Relaxed point defects in ZrSi2O6 (P-31m)

Each is one defect in a periodic cell, named by the atoms that it adds and removes. Nearby atoms may have rearranged, and its site needn't be the most stable one. Unless it was free, the lattice is the bulk crystal's, which may come from another functional.

Zr in place of one O atom (O71Si24Zr13, charge -1, atomic moments summing to 0.8 μB), loosely relaxed in r2SCAN:
108
Lattice="9.2842 0 -4.547 -4.6421 8.0403 -4.547 4.6421 8.0403 4.547" pbc="T T T"
Si 4.657 10.736 -6.809
Si 6.918 6.785 -6.403
O 0.828 6.588 -5.906
O 5.476 9.46 -5.877
O 0.859 9.572 -5.88
O 7.783 10.612 -5.867
O 7.801 2.552 -5.839
O 5.213 3.978 -5.781
O 3.121 5.481 -5.824
O 7.832 5.5 -5.777
O 2.921 8.054 -5.833
O 3.18 10.61 -5.814
O 5.287 12.056 -5.844
O 7.814 13.523 -5.849
O 5.416 6.533 -5.692
O 7.616 8.099 -5.637
Zr 2.322 12.03 -4.564
Zr 6.989 12.036 -4.56
Zr 9.15 0.145 -4.523
Zr 2.328 4.027 -4.546
Zr 6.949 3.994 -4.531
Zr 0.102 8.078 -4.549
Zr 4.567 8.109 -4.505
Zr -2.382 6.867 -4.312
O 6.125 2.588 -3.266
O 8.451 6.594 -3.251
O 1.485 10.603 -3.25
O 6.106 10.596 -3.256
O 4.002 12.067 -3.258
O 6.125 13.518 -3.284
O 8.404 1.528 -3.206
O 4.013 4.045 -3.249
O 8.643 4.028 -3.243
O 1.567 5.439 -3.202
O 6.144 5.466 -3.24
O -0.569 6.598 -3.226
O 3.833 6.596 -3.224
O 1.768 8.041 -3.212
O 6.293 8.032 -3.241
O -0.806 9.521 -3.223
O 3.802 9.528 -3.242
O 8.427 9.478 -3.235
O 8.559 12.013 -3.201
O 10.632 13.272 -3.189
O 8.439 14.618 -3.201
Si -2.321 9.313 -2.358
Si 6.947 1.366 -2.261
Si 4.638 2.704 -2.291
Si 4.662 5.373 -2.266
Si 9.279 5.363 -2.275
Si 6.972 6.702 -2.278
Si 2.328 9.394 -2.256
Si 6.944 9.367 -2.278
Si -0.005 10.737 -2.263
Si 4.645 10.741 -2.26
Si 9.255 10.698 -2.251
Si 4.653 13.409 -2.314
Si 6.951 14.746 -2.294
Si 0.053 5.366 -2.245
Si 2.353 6.701 -2.248
Si 9.226 13.361 -2.236
O 2.985 0.032 -1.454
O 0.844 1.471 -1.364
O 3.144 13.567 -1.38
O 0.844 14.662 -1.409
O 3.157 2.579 -1.323
O 0.64 4.016 -1.275
O 5.286 4.035 -1.301
O 3.2 5.491 -1.268
O 7.806 5.47 -1.3
O 5.497 6.595 -1.293
O 10.123 6.581 -1.305
O 7.607 8.033 -1.305
O 12.212 8.027 -1.342
O 2.965 8.054 -1.264
O 0.853 9.522 -1.28
O 5.475 9.5 -1.297
O 10.125 9.484 -1.285
O 3.179 10.591 -1.306
O 7.777 10.571 -1.281
O 0.631 12.084 -1.315
O 5.27 12.08 -1.299
O 0.898 6.569 -1.242
Zr 2.333 4.02 -0.005
Zr 4.611 8.048 -0.022
Zr 0.085 8.069 0.034
Zr 9.299 8.061 -0.028
Zr 2.32 12.026 0.037
O 6.106 5.479 1.215
O 8.452 6.566 1.19
O 6.337 8.072 1.18
O 1.461 2.556 1.262
O 4.007 4.026 1.279
O 1.482 5.464 1.301
O 3.792 6.575 1.273
O 1.701 8.025 1.295
O 10.983 8.066 1.272
O 3.78 9.522 1.274
O 8.449 9.539 1.25
O 1.431 10.554 1.317
O 6.111 10.624 1.261
O 4.02 12.084 1.333
Si 6.966 6.722 2.054
Si 4.638 5.363 2.247
Si 6.957 9.416 2.216
Si 2.325 6.681 2.271
Si 2.313 9.378 2.265
Si 4.639 10.731 2.262

Si in place of one O atom (O71Si25Zr12, charge +2), loosely relaxed in r2SCAN:
108
Lattice="9.2842 0 -4.547 -4.6421 8.0403 -4.547 4.6421 8.0403 4.547" pbc="T T T"
Si 4.64 5.444 -6.864
Si 2.333 6.739 -6.822
Si 7.006 9.426 -6.751
Si 2.281 9.441 -6.708
Si 4.654 10.758 -6.731
O 5.341 4.102 -5.917
O 5.532 6.636 -5.915
O 7.795 13.52 -5.867
O 7.81 2.455 -5.792
O 3.192 5.529 -5.846
O 7.819 5.483 -5.823
O 0.844 6.597 -5.847
O 2.912 8.075 -5.784
O 7.604 8.089 -5.786
O 0.805 9.512 -5.803
O 5.499 9.461 -5.848
O 7.83 10.631 -5.828
O 5.302 12.071 -5.826
O 3.157 10.636 -5.725
O -1.811 7.878 -5.511
Zr 8.698 0.408 -4.579
Zr 2.332 4.063 -4.56
Zr 6.941 4.013 -4.509
Zr 0.175 8.036 -4.474
Zr 4.646 8.012 -4.515
Zr 9.291 8.037 -4.534
Zr 6.986 12.104 -4.534
Si -3.029 7.361 -4.287
O 8.425 6.583 -3.253
O 8.447 9.535 -3.256
O 1.495 10.563 -3.253
O 6.142 10.616 -3.267
O 4.023 12.067 -3.263
O 8.677 12.129 -3.275
O 6.128 13.559 -3.256
O 8.436 14.703 -3.257
O 6.091 2.583 -3.205
O 3.991 3.997 -3.244
O 8.635 4.027 -3.216
O 1.51 5.459 -3.218
O 6.118 5.468 -3.25
O -0.728 6.597 -3.192
O 3.814 6.559 -3.225
O 1.742 8.011 -3.197
O 6.331 8.045 -3.245
O -0.84 9.463 -3.226
O 3.831 9.478 -3.242
O 8.363 1.609 -3.089
Si 4.604 2.677 -2.254
Si 4.648 5.34 -2.253
Si 9.257 5.364 -2.271
Si 6.965 6.71 -2.267
Si 2.358 9.369 -2.252
Si 6.982 9.401 -2.28
Si 0.032 10.711 -2.265
Si 4.68 10.726 -2.302
Si 9.278 10.774 -2.286
Si -0.012 13.384 -2.268
Si 4.661 13.397 -2.277
Si 2.325 14.674 -2.308
Si 0.044 5.339 -2.237
Si 2.356 6.671 -2.209
Si -2.196 6.754 -2.174
O 12.071 7.994 -1.445
O 0.809 1.46 -1.329
O 3.123 2.526 -1.281
O 0.63 3.993 -1.281
O 5.257 4.007 -1.277
O 3.178 5.45 -1.263
O 7.797 5.489 -1.28
O 0.877 6.564 -1.253
O 5.494 6.579 -1.289
O 10.097 6.579 -1.332
O 3.007 8.033 -1.264
O 7.61 8.062 -1.284
O 0.875 9.495 -1.282
O 5.509 9.511 -1.299
O 10.1 9.531 -1.318
O 3.2 10.596 -1.311
O 7.82 10.655 -1.302
O 0.661 12.053 -1.303
O 5.299 12.068 -1.302
O 3.17 13.463 -1.313
O 0.894 14.564 -1.29
Zr 2.376 11.976 -0.054
Zr 2.323 3.988 0.014
Zr 6.945 4.042 0.017
Zr 4.685 8.044 -0.005
Zr 9.297 8.041 -0.03
O 1.525 13.693 1.109
O 1.65 8.036 1.203
O 1.467 2.489 1.3
O 4.014 3.995 1.295
O 1.458 5.446 1.273
O 6.106 5.481 1.277
O 3.809 6.573 1.281
O 8.449 6.615 1.339
O 11.032 8.105 1.273
O 3.765 9.509 1.262
O 1.469 10.628 1.278
O 6.099 10.606 1.263
O 3.98 12.065 1.329
O 6.365 8.028 1.377
O 8.424 9.43 1.378
Si 2.291 6.651 2.187
Si 2.256 9.377 2.184
Si 6.901 9.426 2.256
Si 4.623 10.716 2.255

Si in place of one O atom (O71Si25Zr12, charge +4), loosely relaxed in r2SCAN:
108
Lattice="9.2842 0 -4.547 -4.6421 8.0403 -4.547 4.6421 8.0403 4.547" pbc="T T T"
Si 2.323 6.735 -6.801
Si 4.654 10.742 -6.793
Si 6.99 6.682 -6.676
Si 7.023 9.537 -6.689
O 5.312 4.06 -5.892
O 7.842 5.495 -5.865
O 5.491 6.59 -5.934
O 7.542 8.076 -5.916
O 5.501 9.469 -5.865
O 0.853 9.555 -5.866
O 7.812 2.506 -5.815
O 3.165 5.508 -5.843
O 0.816 6.623 -5.814
O 2.929 8.073 -5.816
O 3.166 10.621 -5.824
O 7.868 10.656 -5.774
O 5.295 12.052 -5.839
O 7.832 13.517 -5.844
O -1.705 7.936 -5.701
Zr 9.049 0.166 -4.544
Zr 2.323 4.023 -4.55
Zr 6.953 3.995 -4.516
Si -2.479 6.772 -4.509
Zr 4.633 8.022 -4.512
Zr 9.304 8.047 -4.506
Zr 0.213 8.212 -4.527
Zr 6.945 12.147 -4.513
O -0.999 6.69 -3.412
O 6.116 2.576 -3.262
O 3.994 4.013 -3.26
O 8.659 4.017 -3.252
O 1.447 5.477 -3.254
O 6.123 5.48 -3.27
O 3.795 6.562 -3.25
O 8.447 6.583 -3.265
O 6.332 8.044 -3.269
O 3.826 9.491 -3.283
O 1.48 10.539 -3.287
O 6.135 10.632 -3.26
O 8.65 12.069 -3.263
O 8.46 14.641 -3.268
O 8.43 1.515 -3.206
O 1.734 8.012 -3.234
O -0.864 9.485 -3.208
O 8.444 9.494 -3.241
O 3.972 12.102 -3.188
O 6.118 13.556 -3.217
Si 2.301 1.368 -2.272
Si 6.962 1.371 -2.266
Si 4.621 2.7 -2.295
Si 4.648 5.356 -2.275
Si 9.285 5.358 -2.284
Si 2.326 6.665 -2.255
Si 6.967 6.703 -2.281
Si 2.356 9.352 -2.288
Si 6.966 9.382 -2.279
Si 11.582 9.362 -2.272
Si 0.052 10.728 -2.256
Si 4.68 10.732 -2.303
Si 9.257 10.732 -2.253
Si -0.008 13.368 -2.274
Si 9.244 13.402 -2.305
Si 0.043 5.295 -2.244
Si 4.671 13.42 -2.23
O 0.842 1.426 -1.303
O 3.162 2.532 -1.281
O 0.64 3.986 -1.277
O 5.273 4.024 -1.301
O 3.151 5.46 -1.29
O 7.808 5.478 -1.299
O 0.797 6.597 -1.345
O 5.483 6.586 -1.304
O 10.135 6.566 -1.306
O 2.971 8.018 -1.293
O 7.604 8.039 -1.295
O 12.199 8.012 -1.339
O 0.894 9.519 -1.272
O 5.496 9.506 -1.309
O 10.115 9.496 -1.278
O 3.214 10.544 -1.341
O 7.803 10.618 -1.288
O 0.702 12.074 -1.304
O 5.244 12.087 -1.262
O 0.884 14.667 -1.233
O 3.009 13.599 -1.124
Zr 2.35 4.007 0.002
Zr 6.975 4.019 -0.032
Zr 4.64 8.04 -0.037
Zr 9.291 8.042 -0.03
Zr 2.357 11.756 -0.004
O 1.561 13.498 1.146
O 1.494 2.493 1.301
O 4.023 3.995 1.307
O 1.491 5.457 1.281
O 6.104 5.481 1.293
O 3.834 6.583 1.315
O 8.446 6.56 1.34
O 1.673 8.024 1.274
O 6.352 8.053 1.307
O 11.006 8.068 1.282
O 3.759 9.526 1.265
O 8.439 9.451 1.345
O 1.438 10.564 1.325
O 6.107 10.603 1.296
O 3.986 12.075 1.314
Si 6.955 6.691 2.105
Si 2.322 6.661 2.24
Si 4.634 10.704 2.274

Si in place of one O atom (O71Si25Zr12, charge +6), loosely relaxed in r2SCAN:
108
Lattice="9.2842 0 -4.547 -4.6421 8.0403 -4.547 4.6421 8.0403 4.547" pbc="T T T"
Si 2.315 6.756 -6.769
Si 2.343 9.412 -6.8
Si 4.674 10.738 -6.801
Si 7.045 6.645 -6.608
Si 7.061 9.606 -6.6
O 5.521 6.627 -5.993
O 5.325 4.098 -5.911
O 7.907 5.484 -5.869
O 7.539 8.088 -5.896
O 0.865 9.55 -5.873
O 5.296 12.054 -5.856
O 7.81 2.45 -5.789
O 3.182 5.54 -5.836
O 0.798 6.643 -5.799
O 2.943 8.083 -5.814
O 5.52 9.484 -5.843
O 3.174 10.627 -5.83
O 7.831 13.548 -5.814
O 7.91 10.697 -5.694
Zr 2.328 4.043 -4.559
Zr 6.923 3.968 -4.485
Zr 4.64 8.014 -4.504
Zr 9.274 8.074 -4.491
Zr 0.153 8.291 -4.519
Zr 6.903 12.172 -4.495
O -1.424 7.095 -3.518
O 6.118 2.565 -3.257
O 8.65 4.003 -3.264
O 6.106 5.471 -3.274
O 3.771 6.543 -3.262
O 8.444 6.569 -3.285
O 1.682 8.009 -3.257
O 6.338 8.031 -3.267
O 3.824 9.479 -3.315
O 1.49 10.558 -3.28
O 6.148 10.616 -3.266
O 8.631 12.101 -3.259
O 8.48 14.678 -3.276
O 8.459 1.507 -3.203
O 3.984 3.991 -3.246
O 1.403 5.464 -3.22
O 8.439 9.502 -3.226
O 4.007 12.096 -3.207
O 6.132 13.58 -3.192
O -0.837 9.562 -3.14
Si 4.616 2.681 -2.296
Si 4.633 5.345 -2.27
Si 9.274 5.342 -2.311
Si 2.307 6.664 -2.276
Si 6.966 6.695 -2.284
Si 2.35 9.349 -2.326
Si 6.967 9.37 -2.269
Si 11.526 9.38 -2.305
Si 4.7 10.717 -2.328
Si 9.224 10.769 -2.255
Si 9.239 13.423 -2.325
Si 0.1 10.765 -2.191
Si 0.013 13.394 -2.196
Si 4.686 13.403 -2.217
Si 0.165 5.174 -2.067
O 12.089 8.022 -1.374
O 3.245 10.512 -1.376
O 0.811 1.339 -1.329
O 3.163 2.447 -1.254
O 5.244 4.009 -1.278
O 3.135 5.462 -1.285
O 7.795 5.465 -1.314
O 0.795 6.585 -1.325
O 5.473 6.579 -1.302
O 10.122 6.551 -1.338
O 2.95 8.012 -1.34
O 7.621 8.027 -1.297
O 5.496 9.483 -1.319
O 10.093 9.53 -1.283
O 7.791 10.632 -1.277
O 5.274 12.061 -1.267
O 2.892 15.857 -1.254
O 0.689 3.885 -1.173
O 0.933 9.536 -1.248
O 0.765 12.098 -1.245
O 3.128 13.436 -1.088
O 0.867 14.694 -1.102
Si 2.276 14.518 -0.195
Zr 4.572 8.03 -0.093
Zr 9.324 8.054 -0.072
Zr 13.487 8.204 -0.069
Zr 2.477 3.978 0.049
Zr 6.998 4.01 -0.038
Zr 2.461 11.633 0.033
O 1.58 13.588 1.107
O 1.666 8.02 1.234
O 6.318 8.114 1.207
O 3.7 9.583 1.222
O 1.531 2.475 1.323
O 1.505 5.423 1.257
O 8.481 6.543 1.288
O 11.05 8.081 1.261
O 8.432 9.436 1.336
O 1.393 10.578 1.33
O 6.09 10.628 1.319
O 4.071 4.032 1.379
O 6.123 5.523 1.352
O 3.857 6.605 1.359
O 4.002 12.091 1.403
Si 6.989 6.805 1.9
Si 2.3 6.632 2.201
Si 6.921 9.428 2.231
Si 4.625 10.661 2.306

Si in place of one O atom (O71Si25Zr12, charge -2), loosely relaxed in r2SCAN:
108
Lattice="9.2842 0 -4.547 -4.6421 8.0403 -4.547 4.6421 8.0403 4.547" pbc="T T T"
Si 2.308 6.682 -6.775
Si 2.306 9.381 -6.773
Si 4.65 10.749 -6.788
O 7.796 2.501 -5.852
O 0.825 6.575 -5.86
O 0.825 9.488 -5.858
O 7.795 13.559 -5.851
O 5.252 3.967 -5.804
O 7.84 5.415 -5.773
O 3.158 5.46 -5.809
O 5.49 6.525 -5.808
O 2.96 8.032 -5.832
O 5.49 9.537 -5.809
O 3.159 10.604 -5.807
O 7.839 10.646 -5.774
O 5.252 12.096 -5.803
O 7.613 8.028 -5.734
Zr 4.671 8.031 -4.564
Zr 6.96 3.966 -4.537
Zr -0.156 8.031 -4.497
Zr 6.96 12.095 -4.536
Si -2.658 8.025 -3.851
O 6.127 5.453 -3.258
O 3.82 6.583 -3.262
O 8.436 6.582 -3.261
O 6.318 8.031 -3.254
O 3.821 9.478 -3.26
O 8.435 9.48 -3.259
O 6.127 10.608 -3.258
O 8.436 1.51 -3.2
O 6.126 2.55 -3.241
O 4.014 4.012 -3.247
O 8.61 4.027 -3.222
O 1.551 5.416 -3.222
O -0.705 6.426 -3.168
O 1.675 8.031 -3.224
O -0.709 9.633 -3.166
O 1.549 10.644 -3.225
O 8.609 12.034 -3.223
O 4.014 12.05 -3.247
O 6.126 13.513 -3.241
O 8.437 14.554 -3.204
Si 4.638 2.658 -2.276
Si 4.647 5.351 -2.28
Si 9.268 5.37 -2.284
Si 2.337 6.698 -2.287
Si 6.968 6.691 -2.292
Si 2.336 9.366 -2.288
Si 6.965 9.371 -2.291
Si 4.648 10.712 -2.279
Si 9.269 10.693 -2.283
Si 4.636 13.405 -2.276
Si 0.077 5.282 -2.215
Si -2.257 6.618 -2.211
Si -2.261 9.45 -2.221
Si 0.078 10.78 -2.215
Si 9.292 13.355 -2.244
O 12.178 8.03 -1.461
O 0.814 1.408 -1.398
O 0.812 14.655 -1.399
O 3.153 2.516 -1.321
O 0.674 3.955 -1.268
O 5.272 4.007 -1.29
O 3.19 5.483 -1.301
O 7.795 5.483 -1.306
O 0.895 6.533 -1.259
O 5.494 6.576 -1.317
O 10.116 6.593 -1.327
O 2.973 8.032 -1.31
O 7.611 8.031 -1.315
O 0.895 9.531 -1.258
O 5.494 9.487 -1.315
O 10.117 9.47 -1.327
O 3.19 10.582 -1.303
O 7.795 10.579 -1.306
O 0.674 12.107 -1.268
O 5.272 12.058 -1.289
O 3.151 13.549 -1.319
Zr 0.011 8.034 -0.054
Zr 2.389 3.983 0.017
Zr 6.972 4.024 0
Zr 4.621 8.03 -0.033
Zr 9.271 8.031 -0.016
Zr 13.597 8.036 0.025
Zr 6.974 12.039 0
Zr 2.388 12.08 0.02
O 6.122 5.47 1.249
O 8.45 6.527 1.211
O 3.769 6.561 1.227
O 1.65 8.029 1.22
O 6.317 8.031 1.165
O 3.769 9.498 1.228
O 8.45 9.533 1.213
O 6.121 10.591 1.247
O 4.039 4.055 1.332
O 1.455 5.467 1.279
O 11.03 8.031 1.264
O 1.454 10.592 1.277
O 4.039 12.005 1.332
O 1.49 2.75 1.361
O 1.488 13.31 1.359
Si 2.289 6.689 2.189
Si 6.938 6.701 2.194
Si 2.287 9.371 2.188
Si 6.938 9.361 2.192
Si 4.645 5.398 2.268
Si 4.646 10.663 2.266
O 7.672 8.032 2.984

Si in place of one O atom (O71Si25Zr12, charge +3, atomic moments summing to 0.6 μB), loosely relaxed in r2SCAN:
108
Lattice="9.2842 0 -4.547 -4.6421 8.0403 -4.547 4.6421 8.0403 4.547" pbc="T T T"
Si 4.625 5.424 -6.859
Si 2.33 6.747 -6.814
Si 7.073 6.692 -6.682
Si 2.287 9.437 -6.72
Si 7.01 9.513 -6.704
Si 4.643 10.764 -6.739
O 5.339 4.101 -5.914
O 5.528 6.623 -5.93
O 7.564 8.093 -5.857
O 7.8 13.528 -5.856
O 7.818 2.448 -5.783
O 3.186 5.533 -5.848
O 7.831 5.467 -5.804
O 0.834 6.608 -5.84
O 2.92 8.077 -5.79
O 0.81 9.513 -5.809
O 5.497 9.475 -5.846
O 7.855 10.656 -5.792
O 5.294 12.076 -5.829
O 3.153 10.637 -5.742
O -1.785 7.869 -5.552
Zr 8.756 0.364 -4.57
Zr 2.331 4.054 -4.557
Zr 6.93 3.988 -4.491
Zr 4.637 8.011 -4.505
Zr 9.28 8.049 -4.525
Zr 0.188 8.07 -4.476
Zr 6.959 12.135 -4.519
Si -2.959 7.218 -4.364
O 6.116 5.471 -3.253
O 8.429 6.591 -3.257
O 6.334 8.047 -3.256
O 3.831 9.479 -3.256
O 8.449 9.532 -3.253
O 1.492 10.56 -3.259
O 6.148 10.621 -3.267
O 4.024 12.07 -3.26
O 8.668 12.125 -3.275
O 8.455 14.703 -3.267
O 6.088 2.575 -3.205
O 3.988 3.997 -3.241
O 8.634 4.03 -3.221
O 1.492 5.471 -3.225
O -0.79 6.611 -3.21
O 3.808 6.559 -3.23
O 1.739 8.012 -3.203
O -0.868 9.469 -3.214
O 6.129 13.569 -3.241
O 8.374 1.596 -3.116
Si 4.647 5.342 -2.255
Si 9.257 5.37 -2.276
Si 6.963 6.712 -2.271
Si 2.358 9.363 -2.261
Si 6.981 9.398 -2.279
Si 0.045 10.723 -2.259
Si 4.684 10.725 -2.309
Si 9.276 10.775 -2.286
Si -0.024 13.378 -2.269
Si 4.657 13.4 -2.264
Si 4.601 2.679 -2.25
Si 0.042 5.335 -2.24
Si 2.35 6.674 -2.214
O 12.088 8.01 -1.414
O 0.814 1.436 -1.307
O 3.125 2.519 -1.275
O 0.638 3.988 -1.277
O 5.255 4.009 -1.276
O 3.171 5.453 -1.267
O 7.794 5.49 -1.286
O 0.857 6.572 -1.268
O 5.491 6.581 -1.292
O 10.104 6.582 -1.328
O 3.002 8.031 -1.269
O 7.608 8.061 -1.286
O 0.878 9.502 -1.282
O 5.508 9.51 -1.304
O 10.104 9.538 -1.313
O 3.209 10.578 -1.324
O 7.818 10.651 -1.302
O 0.678 12.074 -1.299
O 5.288 12.07 -1.294
O 3.146 13.472 -1.311
O 0.885 14.608 -1.253
Zr 2.398 11.921 -0.06
Zr 2.327 4.002 0.011
Zr 6.951 4.047 0.007
Zr 4.676 8.048 -0.014
Zr 9.297 8.053 -0.04
O 1.543 13.656 1.112
O 1.648 8.036 1.211
O 1.469 2.504 1.313
O 4.014 3.995 1.304
O 1.463 5.454 1.278
O 6.091 5.49 1.291
O 3.814 6.582 1.298
O 8.454 6.602 1.322
O 11.038 8.103 1.271
O 3.762 9.518 1.267
O 1.468 10.629 1.284
O 6.097 10.601 1.278
O 3.978 12.069 1.336
O 6.363 8.028 1.369
O 8.424 9.43 1.378
Si 6.981 6.639 2.199
Si 2.293 6.663 2.199
Si 2.259 9.379 2.194
Si 6.907 9.419 2.261
Si 4.625 10.715 2.267

Si in place of one O atom (O71Si25Zr12, charge +5, atomic moments summing to 0.5 μB), loosely relaxed in r2SCAN:
108
Lattice="9.2842 0 -4.547 -4.6421 8.0403 -4.547 4.6421 8.0403 4.547" pbc="T T T"
Si 2.312 6.746 -6.781
Si 4.658 10.74 -6.796
Si 7.038 6.623 -6.628
Si 7.038 9.578 -6.638
O 5.516 6.607 -5.958
O 5.326 4.085 -5.907
O 7.896 5.47 -5.852
O 7.525 8.072 -5.93
O 5.507 9.477 -5.852
O 0.853 9.554 -5.866
O 7.815 2.482 -5.807
O 3.166 5.523 -5.83
O 0.801 6.635 -5.801
O 2.932 8.076 -5.81
O 3.168 10.618 -5.828
O 5.293 12.051 -5.843
O 7.839 13.527 -5.837
O -1.737 7.917 -5.737
O 7.891 10.672 -5.727
Zr 6.933 3.961 -4.492
Zr 4.635 8.024 -4.505
Zr 9.288 8.063 -4.494
Zr 0.187 8.248 -4.511
Zr 6.926 12.172 -4.503
O -1.198 6.884 -3.476
O 6.112 2.564 -3.257
O 3.991 4.004 -3.26
O 8.651 4.011 -3.254
O 6.121 5.475 -3.276
O 3.787 6.555 -3.257
O 8.448 6.58 -3.272
O 6.339 8.044 -3.272
O 3.826 9.49 -3.29
O 1.482 10.536 -3.283
O 6.141 10.636 -3.258
O 8.648 12.093 -3.262
O 8.458 14.658 -3.262
O 8.437 1.511 -3.206
O 1.427 5.466 -3.227
O 1.716 8.005 -3.237
O -0.863 9.521 -3.175
O 8.444 9.505 -3.237
O 3.981 12.104 -3.191
O 6.118 13.567 -3.2
Si 6.967 1.365 -2.257
Si 4.613 2.691 -2.293
Si 4.646 5.351 -2.279
Si 9.281 5.351 -2.294
Si 2.325 6.665 -2.26
Si 6.968 6.701 -2.284
Si 2.354 9.348 -2.299
Si 6.967 9.384 -2.275
Si 11.562 9.368 -2.289
Si 4.686 10.732 -2.31
Si 9.25 10.755 -2.259
Si 0.003 13.372 -2.255
Si 9.23 13.421 -2.302
Si 0.077 10.736 -2.222
Si 4.672 13.423 -2.225
Si 0.136 5.203 -2.119
O 12.166 8.011 -1.363
O 0.828 1.378 -1.323
O 3.158 2.501 -1.275
O 5.26 4.017 -1.295
O 3.148 5.459 -1.29
O 7.804 5.475 -1.305
O 0.8 6.583 -1.327
O 5.48 6.586 -1.312
O 10.133 6.559 -1.318
O 2.967 8.015 -1.309
O 7.61 8.04 -1.299
O 0.907 9.515 -1.262
O 5.497 9.505 -1.312
O 10.111 9.515 -1.285
O 3.219 10.536 -1.349
O 7.804 10.631 -1.286
O 0.737 12.08 -1.282
O 5.236 12.087 -1.253
O 0.882 14.665 -1.253
O 0.678 3.909 -1.213
O 3.022 13.571 -1.136
Zr 4.621 8.032 -0.061
Si 2.198 14.724 -0.094
Zr 2.427 3.993 0.032
Zr 6.987 4.009 -0.04
Zr 9.302 8.048 -0.046
Zr 13.617 8.206 -0.027
Zr 2.411 11.728 0.009
Zr 6.962 12.062 -0.005
O 1.563 13.599 1.131
O 3.736 9.548 1.241
O 1.508 2.484 1.315
O 4.046 3.997 1.343
O 1.495 5.438 1.273
O 6.103 5.478 1.278
O 3.835 6.578 1.314
O 8.455 6.558 1.321
O 1.663 8.025 1.257
O 6.343 8.064 1.26
O 11.013 8.072 1.281
O 8.435 9.445 1.339
O 1.429 10.581 1.321
O 6.099 10.606 1.303
O 4.001 12.094 1.366
Si 6.952 6.71 2.017
Si 2.315 6.648 2.22
Si 6.936 9.403 2.256
Si 4.632 10.668 2.286

Si in place of one O atom (O71Si25Zr12, charge -1, atomic moments summing to 0.7 μB), loosely relaxed in r2SCAN:
108
Lattice="9.2842 0 -4.547 -4.6421 8.0403 -4.547 4.6421 8.0403 4.547" pbc="T T T"
Si 2.324 6.678 -6.784
Si 2.32 9.388 -6.778
Si 4.659 10.756 -6.793
O 7.777 2.504 -5.866
O 5.509 6.551 -5.865
O -1.752 8.032 -5.86
O 5.508 9.514 -5.86
O 7.774 13.55 -5.87
O 5.258 3.972 -5.803
O 7.852 5.426 -5.79
O 3.169 5.463 -5.812
O 0.842 6.587 -5.849
O 2.974 8.033 -5.841
O 7.616 8.029 -5.826
O 0.841 9.476 -5.845
O 3.168 10.603 -5.806
O 7.851 10.635 -5.795
O 5.257 12.093 -5.801
Zr 4.684 8.03 -4.573
Zr 6.969 3.964 -4.541
Zr -0.025 8.03 -4.463
Zr 2.325 12.063 -4.543
Zr 6.971 12.096 -4.542
Si -2.708 8.026 -3.913
O 6.131 5.449 -3.261
O 3.834 6.576 -3.27
O 8.427 6.582 -3.259
O 6.325 8.031 -3.259
O 3.835 9.483 -3.267
O 8.428 9.48 -3.256
O 6.13 10.612 -3.262
O 8.441 1.526 -3.21
O 6.115 2.54 -3.24
O 4.01 3.989 -3.246
O 8.609 4.032 -3.218
O 1.562 5.422 -3.219
O -0.683 6.437 -3.196
O 1.71 8.03 -3.224
O -0.688 9.618 -3.195
O 1.56 10.636 -3.223
O 8.612 12.031 -3.221
O 4.01 12.072 -3.245
O 6.117 13.523 -3.243
O 8.447 14.545 -3.22
Si 4.634 2.649 -2.261
Si 4.656 5.339 -2.289
Si 9.26 5.371 -2.276
Si -2.237 6.594 -2.274
Si 2.363 6.692 -2.273
Si 6.965 6.691 -2.288
Si 2.362 9.37 -2.274
Si 6.963 9.373 -2.287
Si -2.245 9.467 -2.274
Si 4.658 10.723 -2.288
Si 9.264 10.693 -2.275
Si 4.633 13.414 -2.261
Si 9.302 13.352 -2.254
Si 0.087 5.287 -2.221
Si 0.087 10.772 -2.223
O 12.156 8.026 -1.5
O 0.779 1.425 -1.38
O 0.774 14.639 -1.384
O 3.143 2.528 -1.296
O 0.666 3.961 -1.27
O 5.276 3.998 -1.29
O 3.204 5.479 -1.307
O 7.797 5.489 -1.29
O 0.904 6.545 -1.265
O 5.496 6.571 -1.317
O 10.105 6.599 -1.331
O 3.003 8.031 -1.308
O 7.6 8.032 -1.302
O 0.904 9.518 -1.264
O 5.497 9.494 -1.314
O 10.107 9.465 -1.327
O 3.203 10.586 -1.309
O 7.798 10.577 -1.293
O 0.666 12.099 -1.271
O 5.276 12.066 -1.29
O 3.142 13.537 -1.292
Zr -0.027 8.032 -0.058
Zr 2.381 4.019 0.012
Zr 4.655 8.03 -0.024
Zr 9.268 8.028 -0.016
Zr 13.492 8.049 -0.002
Zr 2.381 12.041 0.012
Zr 6.971 12.042 0.003
O 3.759 6.553 1.208
O 1.628 8.03 1.192
O 6.331 8.031 1.244
O 11.054 8.033 1.249
O 3.76 9.503 1.214
O 4.045 4.042 1.319
O 1.437 5.467 1.271
O 6.123 5.474 1.263
O 8.436 6.593 1.303
O 8.437 9.467 1.304
O 1.439 10.591 1.271
O 6.122 10.587 1.26
O 4.043 12.016 1.322
O 1.504 2.763 1.355
O 1.509 13.299 1.355
Si 2.272 6.686 2.162
Si 6.912 6.686 2.249
Si 2.27 9.37 2.164
Si 6.913 9.376 2.246
Si 4.628 5.387 2.262
Si 4.63 10.673 2.26
